Relaxed structures from a DFT study of an ordered monolayer of the phosphonic acid C18H39O3P (R-PO(OH)2 → RPO3H* + H*, R = octadecyl, H* on a surface anion) on bare monoclinic HfO2(-111)

They can include metastable forms, forms that only their symmetry keeps from distorting, and reference structures, such as a clean host or a free molecule. Many lattices were held, and may come from another functional. Learned potentials proposed many of the starting structures, and made any amorphous part.

A slab (36 C, 78 H, 12 Hf, 30 O and 2 P atoms), relaxed in rev-vdW-DF2 with the first 12 atoms held:
158
Lattice="6.2653 3.6776 0 -5.6051 3.6776 0 0 0 54" pbc="T T F"
O -3.946 3.174 1
O 4.985 4.093 1.448
O -1.22 4.177 1.553
Hf -2.428 2.306 1.904
O 2.559 4.306 1.949
O 1.771 1.988 2.136
Hf 3.791 2.556 2.16
Hf 0.645 3.773 2.445
Hf -5.026 3.994 2.425
O 0.221 5.776 2.943
O -0.571 2.208 3.154
O -3.358 3.061 3.492
O 3.729 2.889 4.132
O 1.03 3.852 4.506
O 0.227 0.256 4.74
Hf -0.127 5.705 5.067
O -1.39 4.093 5.239
Hf -0.287 2.248 5.266
O -2.229 1.669 5.529
Hf -3.338 3.478 5.486
Hf 2.783 3.774 5.762
O 1.776 1.816 6.008
O 1.633 5.594 6.303
O 4.483 2.897 6.64
O -0.287 2.587 7.308
O -3.022 3.591 7.672
O 2.396 3.628 7.873
Hf 1.408 1.694 8.105
O -5.408 3.768 8.488
Hf 1.947 5.625 8.486
O -0.032 5.031 8.61
Hf 4.486 3.258 8.687
Hf -1.255 3.427 8.938
O -2.3 1.548 9.087
O -2.486 5.336 9.425
O 0.483 2.546 9.761
H -2.501 5.353 10.406
H 0.478 1.889 10.521
O 1.74 5.822 10.636
O 4.939 3.023 10.782
O -1.647 3.59 11.04
P 0.709 6.678 11.466
H 2.976 5.364 11.619
O 0.632 0.745 11.652
P -1.733 2.959 12.421
O 3.667 5.319 12.366
H 0.097 1.763 12.504
O -0.353 2.569 13.036
H -3.448 4.369 13.042
H 0.215 4.928 13.058
C 0.596 5.958 13.134
H -1.885 5.074 13.409
C -2.474 4.151 13.514
H 1.634 5.862 13.496
H 4.341 3.242 13.74
H -0.498 0.524 13.998
C 5.388 3.173 14.084
C -2.661 3.807 14.992
H -3.188 2.843 15.112
H 1.136 1.29 15.175
H 2.609 2.226 15.326
H -1.681 3.688 15.488
C 2.145 1.268 15.627
C -0.191 6.515 15.583
H -0.654 5.535 15.791
H 0.856 6.441 15.936
H -1.115 1.243 16.042
H 3.646 4.022 15.955
C 4.685 3.96 16.337
C 2.017 1.253 17.144
H 0.246 2.488 17.169
H 1.755 3.392 17.213
H -4.102 4.011 17.483
C 1.257 2.491 17.62
H -2.582 4.905 17.605
C 4.641 3.899 17.867
H -1.878 2.358 18.044
H 2.875 5.137 18.012
H 4.149 2.968 18.204
H 5.67 3.865 18.274
C 3.901 5.119 18.43
C 1.131 2.634 19.132
H -0.639 3.873 19.078
H 0.872 4.78 19.083
C 0.372 3.899 19.529
H 0.624 1.745 19.553
H 2.141 2.647 19.588
H -2.719 3.682 19.99
C 3.816 5.213 19.956
H 2.039 6.449 19.985
H -1.43 1.541 20.387
C -3.207 2.786 20.418
H 3.324 4.309 20.362
C 0.247 4.094 21.037
H -1.54 5.312 20.981
H -0.04 6.238 20.966
C -0.525 5.354 21.422
H -0.245 3.209 21.483
H 1.258 4.13 21.486
H 0.507 0.491 21.923
H 2.007 1.416 21.912
C -3.309 2.947 21.937
H -2.292 2.978 22.373
C -4.08 4.203 22.357
H 2.472 5.732 22.374
H 3.178 3.088 22.898
H 4.676 4.018 22.882
C -0.636 5.552 22.933
C 4.195 3.129 23.333
H -1.117 4.663 23.384
H 0.38 5.593 23.371
H -0.37 1.93 23.849
H 1.128 2.859 23.834
C -4.184 4.39 23.872
C 0.648 1.969 24.282
H -4.665 3.501 24.322
H -3.167 4.429 24.308
H -2.462 1.783 24.809
C 4.092 3.316 24.847
H 2.304 4.535 24.823
H 3.611 2.426 25.295
H 5.11 3.353 25.28
C 3.322 4.571 25.257
C 0.545 2.156 25.797
H -1.242 3.379 25.778
H 0.26 4.303 25.762
H 0.062 1.267 26.245
H 1.563 2.19 26.231
C -0.223 3.413 26.211
H -3.322 3.223 26.729
H 1.439 5.982 26.742
C 3.221 4.756 26.771
H 2.737 3.867 27.218
H 4.24 4.788 27.204
C 2.456 6.015 27.18
C -0.323 3.601 27.726
H -2.103 4.833 27.702
H -0.597 5.748 27.691
C -1.085 4.861 28.137
H -0.809 2.714 28.176
H 0.696 3.633 28.158
H -0.081 0.095 28.624
H 1.427 1.001 28.619
C 2.347 6.213 28.693
H -2.903 2.566 29.133
C -4.678 3.806 29.077
H 1.853 5.334 29.146
H 2.631 2.627 29.661
H 4.155 3.539 29.665
C -1.188 5.048 29.652
C 3.66 2.635 30.056
H -1.68 4.162 30.093
H -0.171 5.069 30.084
C -4.802 4.018 30.585
H 0.25 1.265 30.819
H -3.81 4.095 31.059
H 0.932 6.858 31.064
H 3.594 2.738 31.151

A slab (36 C, 78 H, 12 Hf, 30 O and 2 P atoms), relaxed in rev-vdW-DF2 with the first 12 atoms held:
158
Lattice="6.2653 3.6776 0 -5.6051 3.6776 0 0 0 54" pbc="T T F"
O -3.946 3.174 1
O 4.985 4.093 1.448
O -1.22 4.177 1.553
Hf -2.428 2.306 1.904
O 2.559 4.306 1.949
O 1.771 1.988 2.136
Hf 3.791 2.556 2.16
Hf 0.645 3.773 2.445
Hf -5.026 3.994 2.425
O 0.221 5.776 2.943
O -0.571 2.208 3.154
O -3.358 3.061 3.492
O 3.731 2.906 4.125
O 1.037 3.846 4.504
O 0.237 0.277 4.743
Hf -0.116 5.705 5.038
O -1.394 4.101 5.206
Hf -0.282 2.264 5.298
Hf -3.339 3.497 5.49
O -2.217 1.676 5.568
Hf 2.781 3.785 5.753
O 1.789 1.826 6.06
O 1.616 5.603 6.283
O 4.493 2.867 6.607
O -0.236 2.732 7.324
O -3.006 3.517 7.653
O 2.461 3.733 7.867
Hf 1.448 1.732 8.171
O -5.38 3.807 8.463
Hf 1.986 5.691 8.464
Hf 4.494 3.167 8.615
O 0.075 5.119 8.761
Hf -1.247 3.59 8.938
O -2.163 1.578 9.072
O -2.378 5.351 9.192
O 0.479 2.641 9.803
H -2.066 1.437 10.049
H 0.643 2.13 10.634
O 2.061 5.833 10.639
O 4.662 3.498 10.763
O -1.99 3.344 10.943
P -3.404 3.186 11.534
O -4.188 4.503 11.644
H 0.681 5.283 11.57
P 4.824 3.05 12.207
O -0.063 5.313 12.251
H 0.273 0.685 12.487
H 2.628 3.684 12.566
H 2.808 1.963 12.679
O -0.614 0.425 13.023
C 3.256 2.903 13.027
H -2.529 1.688 13.163
C -3.278 2.486 13.2
H 2.004 5.721 13.428
H -3.404 4.436 14.101
H -1.798 3.694 14.196
C -2.881 3.491 14.286
H 1.183 2.368 14.634
C 3.253 3.032 14.552
H 1.385 4.108 14.705
H 3.845 3.908 14.866
H -1.856 5.834 15.007
C 1.82 3.16 15.073
H 0.968 6.069 15.562
H 0.496 0.457 15.689
C -3.223 3.072 15.723
H -2.85 2.052 15.937
C -4.713 3.177 16.077
H -2.664 3.739 16.404
H -0.347 2.461 16.609
C 1.712 3.106 16.593
H -0.139 4.211 16.692
H 2.128 2.147 16.96
H 2.341 3.898 17.042
C 0.271 3.254 17.072
H -0.783 6.174 17.522
H 5.061 4.244 17.579
C 1.299 6.785 17.586
C 5.439 3.287 17.99
H 1.674 5.823 17.985
H -4.359 3.889 18.085
H -1.955 2.571 18.588
C 0.113 3.204 18.59
H -1.736 4.32 18.643
H 0.513 2.244 18.971
C -1.336 3.367 19.043
H 0.736 3.993 19.053
H 3.153 2.649 19.484
C 5.229 3.269 19.507
H 3.381 4.398 19.529
C 3.772 3.446 19.939
H 0.012 5.994 19.918
H -0.42 0.387 19.969
H -3.59 2.719 20.529
C -1.519 3.347 20.558
H -3.368 4.469 20.569
H -1.126 2.395 20.965
C -2.976 3.52 20.985
H -0.904 4.145 21.016
H 1.508 2.805 21.447
C 3.581 3.433 21.458
H 1.728 4.555 21.485
H 3.975 2.483 21.868
C 2.125 3.606 21.897
H 4.198 4.232 21.912
H 0.579 0.956 22.499
C -3.175 3.513 22.499
H 1.02 6.561 22.466
H -2.783 2.565 22.916
C -4.634 3.686 22.919
H -2.563 4.315 22.955
H -0.133 2.966 23.41
C 1.938 3.599 23.416
H 0.083 4.716 23.441
H 2.336 2.651 23.828
C 0.483 3.77 23.856
H 2.554 4.401 23.866
H -1.082 1.122 24.437
H 4.969 3.049 24.406
C -4.833 3.684 24.434
C 5.579 3.855 24.858
H -4.221 4.489 24.886
H 1.828 6.416 24.854
H -1.769 3.127 25.375
C 0.3 3.767 25.375
H -1.558 4.879 25.403
H 0.702 2.822 25.789
C -1.154 3.934 25.818
H 0.914 4.572 25.82
H 3.318 3.209 26.341
C 5.382 3.854 26.373
H 3.523 4.96 26.367
H -0.276 0.984 26.824
C 3.922 4.018 26.794
H 0.176 6.588 26.793
H -3.401 3.279 27.337
C -1.337 3.932 27.337
H -3.202 5.031 27.36
H -0.93 2.99 27.754
C -2.792 4.091 27.778
H -0.728 4.742 27.783
H 1.655 3.359 28.247
C 3.709 4.022 28.308
H 1.844 5.109 28.262
H 4.11 3.084 28.738
C 2.24 4.177 28.706
H 4.303 4.837 28.764
H -5.05 3.416 29.338
C -2.974 4.092 29.297
H 0.74 1.506 29.352
H -2.556 3.157 29.712
C -4.433 4.241 29.729
H -2.37 4.909 29.734
C 2.01 4.189 30.216
H 0.94 4.297 30.461
H 2.365 3.255 30.681
H 2.548 5.023 30.695
H -4.535 4.244 30.826

A slab (36 C, 78 H, 12 Hf, 30 O and 2 P atoms), relaxed in rev-vdW-DF2 with the first 12 atoms held:
158
Lattice="6.2653 3.6776 0 -5.6051 3.6776 0 0 0 54" pbc="T T F"
O -3.946 3.174 1
O 4.985 4.093 1.448
O -1.22 4.177 1.553
Hf -2.428 2.306 1.904
O 2.559 4.306 1.949
O 1.771 1.988 2.136
Hf 3.791 2.556 2.16
Hf 0.645 3.773 2.445
Hf -5.026 3.994 2.425
O 0.221 5.776 2.943
O -0.571 2.208 3.154
O -3.358 3.061 3.492
O 3.727 2.907 4.128
O 1.036 3.843 4.503
O 0.237 0.276 4.742
Hf -0.12 5.703 5.043
O -1.397 4.101 5.216
Hf -0.282 2.261 5.282
Hf -3.345 3.485 5.493
O -2.217 1.673 5.557
Hf 2.776 3.791 5.763
O 1.792 1.822 6.064
O 1.607 5.597 6.289
O 4.497 2.881 6.611
O -0.233 2.728 7.308
O -3.02 3.478 7.648
O 2.469 3.752 7.886
Hf 1.439 1.723 8.163
O -5.376 3.804 8.522
Hf 1.997 5.69 8.532
Hf 4.494 3.168 8.619
O 0.08 5.124 8.783
Hf -1.236 3.588 8.893
O -2.118 1.589 9.111
O -2.379 5.329 9.113
O 0.482 2.643 9.795
H -2.104 1.414 10.085
H 0.631 2.111 10.617
O 2.212 5.879 10.678
O 4.378 3.398 10.776
O -1.935 3.541 10.96
P -3.362 3.274 11.57
O 1.324 0.823 11.683
H -1 4.55 11.855
P 4.474 3.025 12.244
H 0.051 0.551 12.429
O -0.541 5.247 12.44
H 2.267 2.35 12.563
H 2.431 4.08 12.828
O 5.434 4.016 12.968
C 2.889 3.108 13.071
H -2.342 1.875 13.28
C -2.916 2.809 13.276
H -2.185 3.596 13.547
H 1.429 5.764 13.954
H -4.578 3.803 14.156
C -4.08 2.831 14.253
C 2.908 2.847 14.588
H 0.855 2.155 14.702
H -2.261 5.529 14.793
H 1.039 3.893 14.898
H 3.568 3.577 15.092
C 1.492 2.925 15.179
C -3.795 2.67 15.745
H 2.919 5.367 15.983
H 0.423 5.768 16.048
H 0.041 0.141 16.145
H -3.071 3.437 16.086
C 1.126 6.521 16.454
C 1.427 2.769 16.703
H -0.647 2.147 16.792
H -0.411 3.89 16.902
H 1.835 1.783 16.999
C 0.002 2.921 17.247
H 2.085 3.522 17.179
H -0.986 5.853 17.996
C 1.089 6.446 17.974
H 4.872 3.916 18.076
H 1.488 5.475 18.325
H -4.524 3.546 18.413
C -0.348 6.629 18.461
H -2.193 2.245 18.819
C -0.114 2.848 18.773
H -1.949 3.989 18.891
H 0.282 1.878 19.13
H 0.532 3.623 19.229
C -1.552 3.027 19.271
H 2.995 2.312 19.902
H 3.24 4.058 19.971
C -0.533 6.589 19.972
C 3.612 3.098 20.38
H 5.693 3.696 20.445
H -0.156 5.627 20.37
C -1.705 2.989 20.795
H 2.481 6.063 20.811
H -3.542 4.132 20.868
H -1.315 2.027 21.181
H -1.069 3.773 21.249
C -3.152 3.173 21.263
H 1.316 2.467 21.824
C 3.393 3.072 21.889
H 1.557 4.214 21.88
C 1.933 3.258 22.293
H -1.836 5.791 22.298
H 4.01 3.86 22.363
H 0.435 0.609 22.824
C -3.328 3.15 22.784
H 0.86 6.217 22.777
H -2.939 2.193 23.184
C -4.781 3.332 23.23
H -2.701 3.94 23.241
H -0.349 2.624 23.772
C 1.725 3.241 23.805
H -0.118 4.373 23.814
H 2.11 2.287 24.216
C 0.269 3.421 24.228
H 2.344 4.034 24.268
C -4.973 3.319 24.749
H -0.782 6.375 24.723
H 5.049 4.446 24.762
C 5.439 3.496 25.178
H -4.355 4.116 25.206
H 1.682 6.045 25.16
H -1.988 2.783 25.737
C 0.082 3.412 25.744
H -1.768 4.533 25.772
H 0.478 2.462 26.154
C -1.37 3.585 26.185
H 0.701 4.211 26.194
H 3.168 2.854 26.653
C 5.236 3.491 26.695
H 3.38 4.604 26.683
C 3.773 3.66 27.11
H 0.023 6.221 27.114
H -0.421 0.616 27.152
H -3.615 2.931 27.7
C -1.551 3.579 27.703
H -3.411 4.683 27.725
H -1.147 2.633 28.115
C -3.005 3.741 28.143
H -0.938 4.385 28.15
H 1.493 3.004 28.55
C 3.55 3.662 28.623
H 1.687 4.754 28.566
C 2.079 3.82 29.012
H 3.945 2.723 29.055
H 4.143 4.475 29.084
H 0.527 1.154 29.712
C -3.188 3.74 29.661
H 1.002 6.742 29.699
H -2.771 2.804 30.075
C -4.647 3.89 30.091
H -2.583 4.556 30.099
C 1.838 3.834 30.521
H 0.767 3.945 30.757
H 2.187 2.899 30.988
H 2.376 4.666 31.003
H -4.751 3.893 31.188

A slab (18 C, 39 H, 12 Hf, 27 O and 1 P atoms), relaxed in rev-vdW-DF2 with the first 12 atoms held:
97
Lattice="6.2653 3.6776 0 -5.6051 3.6776 0 0 0 54" pbc="T T F"
O -3.946 3.174 1
O 4.985 4.093 1.448
O -1.22 4.177 1.553
Hf -2.428 2.306 1.904
O 2.559 4.306 1.949
O 1.771 1.988 2.136
Hf 3.791 2.556 2.16
Hf 0.645 3.773 2.445
Hf -5.026 3.994 2.425
O 0.221 5.776 2.943
O -0.571 2.208 3.154
O -3.358 3.061 3.492
O 3.72 2.886 4.124
O 1.029 3.829 4.505
O 0.244 0.278 4.739
Hf -0.122 5.709 5.051
Hf -0.278 2.252 5.298
O -1.38 4.099 5.266
O -2.221 1.676 5.508
Hf -3.333 3.477 5.485
Hf 2.786 3.791 5.743
O 1.807 1.812 6.075
O 1.628 5.596 6.256
O 4.496 2.945 6.586
O -0.286 2.587 7.36
O -2.999 3.431 7.687
O 2.484 3.745 7.884
Hf 1.46 1.646 8.154
O -0.027 5.085 8.409
O -5.406 3.771 8.457
Hf 1.918 5.663 8.487
Hf 4.449 3.186 8.629
Hf -1.202 3.574 8.943
O -2.403 5.321 9.205
O -2.304 1.643 9.454
O 0.472 2.483 9.767
H 3.986 5.089 10.409
H 0.787 2.81 10.626
O 1.508 5.444 10.551
O 4.97 3.128 10.705
O -0.747 4.263 11.009
P 0.093 5.544 11.231
H -3.007 2.398 12.423
H -4.848 3.937 12.87
C 0.338 5.72 13.003
H 0.532 4.708 13.394
H -0.648 6.028 13.394
C -3.412 2.402 13.451
H -0.577 2.646 13.451
C 1.443 6.682 13.463
H 2.801 5.019 13.768
H -2.395 4.211 14.074
C -1.055 2.554 14.446
C -2.46 3.149 14.383
H 1.692 2.862 14.483
H 1.207 6.979 14.501
H -1.124 1.468 14.653
H -2.895 3.154 15.403
H -0.222 4.32 15.386
C 1.275 2.765 15.507
H 4.044 3.13 15.536
C -0.184 3.221 15.512
H 1.328 1.686 15.748
H 2.125 4.625 16.216
H -0.62 3.026 16.511
C 3.594 3.069 16.548
C 2.146 3.55 16.486
H 0.742 7.088 16.591
H -1.991 5.674 16.823
H -1.826 1.256 17.246
H 1.7 3.487 17.499
C 4.454 3.863 17.53
H -3.214 3.73 17.603
C 0.293 7.05 17.604
H 0.305 5.982 17.896
H 0.495 1.564 18.274
H 3.998 3.814 18.54
C 0.508 0.497 18.567
C -3.653 3.679 18.62
H -0.895 3.976 18.625
H -3.641 2.607 18.898
H 2.846 1.853 19.297
H 0.068 0.458 19.583
C -1.332 3.939 19.642
H 1.42 4.242 19.59
C -2.767 4.463 19.587
H -1.345 2.869 19.926
H -0.426 5.78 20.332
C 1.01 4.185 20.616
H -3.209 4.428 20.602
C -0.427 4.707 20.605
H 1.004 3.111 20.879
H 1.968 6.016 21.319
H 2.958 4.554 21.54
H -0.847 4.653 21.628
C 1.928 4.943 21.573
H 1.572 4.862 22.613

A slab (18 C, 39 H, 12 Hf, 27 O and 1 P atoms), relaxed in rev-vdW-DF2 with the first 12 atoms held:
97
Lattice="6.2653 3.6776 0 -5.6051 3.6776 0 0 0 54" pbc="T T F"
O -3.946 3.174 1
O 4.985 4.093 1.448
O -1.22 4.177 1.553
Hf -2.428 2.306 1.904
O 2.559 4.306 1.949
O 1.771 1.988 2.136
Hf 3.791 2.556 2.16
Hf 0.645 3.773 2.445
Hf -5.026 3.994 2.425
O 0.221 5.776 2.943
O -0.571 2.208 3.154
O -3.358 3.061 3.492
O 3.72 2.887 4.123
O 1.029 3.83 4.505
O 0.244 0.278 4.739
Hf -0.122 5.709 5.051
Hf -0.278 2.253 5.299
O -1.38 4.099 5.265
O -2.22 1.677 5.511
Hf -3.333 3.477 5.485
Hf 2.785 3.792 5.743
O 1.805 1.813 6.075
O 1.628 5.597 6.256
O 4.494 2.942 6.585
O -0.285 2.593 7.361
O -2.999 3.434 7.685
O 2.483 3.746 7.886
Hf 1.462 1.648 8.156
O -0.023 5.088 8.415
O -5.408 3.774 8.455
Hf 1.921 5.669 8.487
Hf 4.446 3.187 8.627
Hf -1.197 3.575 8.946
O -2.401 5.318 9.207
O -2.303 1.646 9.449
O 0.472 2.481 9.769
H 3.99 5.09 10.404
H 0.776 2.81 10.633
O 1.514 5.478 10.556
O 4.949 3.132 10.702
O -0.718 4.267 11.016
P 0.096 5.564 11.233
H 3.209 5.637 12.57
C 0.334 5.807 12.999
H 0.514 6.885 13.142
H 1.488 3.966 13.24
H -0.65 5.582 13.448
H -0.591 1.783 13.534
C 2.833 5.633 13.609
C 1.446 4.986 13.667
H -3.514 3.02 13.905
H 3.883 3.857 14.254
C -1.036 1.848 14.548
C 3.823 4.926 14.533
H 1.752 1.653 14.598
H 1.175 4.849 14.73
H -1.098 2.93 14.777
H -0.093 0.074 15.363
C -0.124 1.161 15.568
C 1.302 1.709 15.61
H 3.418 4.942 15.565
H -1.521 5.204 15.698
H 1.275 2.785 15.868
H -3.349 3.58 16.333
H -0.578 1.256 16.575
C -3.406 4.652 16.607
C -1.994 5.231 16.7
H 0.775 5.097 16.798
H 3.552 2.625 16.975
H -1.028 3.429 17.414
H -3.879 4.68 17.609
C -1.098 4.497 17.699
H 3.087 4.892 17.83
C 0.308 5.089 17.803
H 0.24 6.152 18.107
H 1.273 3.272 18.474
H -1.576 4.51 18.7
C 1.22 4.337 18.771
C 2.634 4.915 18.841
H -0.858 1.069 18.856
H 2.58 5.986 19.119
H 3.614 3.113 19.539
H 1.467 0.945 19.845
C 3.555 4.184 19.819
H 0.768 4.346 19.783
C -1.301 1.098 19.871
H -1.365 2.171 20.138
H 0.356 6.669 20.587
C -0.364 0.389 20.848
H 3.108 4.207 20.832
C 1.046 0.983 20.867
H 0.984 2.056 21.125
H -3.522 2.881 21.588
C -3.614 3.952 21.835
H -2.604 4.391 21.808
H 5.471 4.109 21.867
H -3.982 4.022 22.872

A slab (18 C, 39 H, 12 Hf, 27 O and 1 P atoms), relaxed in rev-vdW-DF2 with the first 12 atoms held:
97
Lattice="6.2653 3.6776 0 -5.6051 3.6776 0 0 0 54" pbc="T T F"
O -3.946 3.174 1
O 4.985 4.093 1.448
O -1.22 4.177 1.553
Hf -2.428 2.306 1.904
O 2.559 4.306 1.949
O 1.771 1.988 2.136
Hf 3.791 2.556 2.16
Hf 0.645 3.773 2.445
Hf -5.026 3.994 2.425
O 0.221 5.776 2.943
O -0.571 2.208 3.154
O -3.358 3.061 3.492
O 3.728 2.888 4.136
O 1.036 3.855 4.506
O 0.224 0.25 4.743
Hf -0.126 5.701 5.057
O -1.39 4.093 5.23
Hf -0.284 2.249 5.272
O -2.226 1.669 5.528
Hf -3.334 3.486 5.483
Hf 2.792 3.756 5.778
O 1.77 1.813 6.004
O 1.635 5.583 6.3
O 4.486 2.876 6.646
O -0.224 2.65 7.31
O -3.045 3.68 7.665
O 2.368 3.562 7.909
Hf 1.405 1.697 8.146
Hf 1.933 5.614 8.433
O -2.227 1.56 8.579
O -5.402 3.753 8.628
Hf 4.479 3.245 8.695
O -0.054 5.052 8.71
Hf -1.293 3.398 8.931
O -2.472 5.261 9.547
O 0.468 2.543 9.838
H 3.019 1.831 10.487
O 2.123 5.331 10.484
H 0.214 2.015 10.618
O 4.205 3.849 10.787
O -1.918 2.798 10.891
P 3.508 5.189 11.182
H 1.657 6.672 12.604
H 0.623 4.321 12.78
C 3.218 5.172 12.963
H -1.033 6.005 13.024
H 3.154 4.122 13.284
H -2.139 1.914 13.427
C 1.944 5.937 13.378
C 0.772 4.99 13.65
C -0.536 5.72 13.97
H 2.21 1.836 14.06
H -4.118 2.834 14.295
H -1.597 3.883 14.42
H 1.048 4.34 14.502
H -0.309 6.671 14.493
C -1.48 4.898 14.848
C 2.746 1.851 15.031
H 0.022 1.499 15.052
H 2.861 2.92 15.298
H -1.006 4.754 15.84
H -3.677 3.746 15.96
H 3.936 4.944 16.048
C 1.886 1.166 16.095
C 0.427 1.621 16.078
H 0.375 2.705 16.294
H 5.831 3.458 16.824
C -0.46 0.863 17.063
C -1.909 1.347 17.071
H 1.586 4.642 17.052
H -3.284 5.033 17.095
H -1.935 2.424 17.325
H 3.5 3.174 17.791
C 3.47 4.251 18.045
H -0.039 0.957 18.083
H -0.754 4.313 18.101
C 2.019 4.729 18.069
H 1.991 5.807 18.318
H 1.185 2.876 18.813
C 1.152 3.955 19.061
H 3.895 4.329 19.066
C -0.303 4.418 19.108
H -3.055 3.999 19.173
H -0.34 5.499 19.344
H -1.102 2.566 19.887
C -1.144 3.647 20.124
H 1.593 4.044 20.074
H -5.376 3.636 20.229
C -2.604 4.093 20.181
H -2.652 5.17 20.434
H -3.387 2.223 20.923
H -0.69 3.755 21.128
C -3.443 3.297 21.18
C -4.905 3.74 21.221
H 0.614 1.121 21.517
H 0.771 6.819 21.934
H -2.997 3.392 22.187
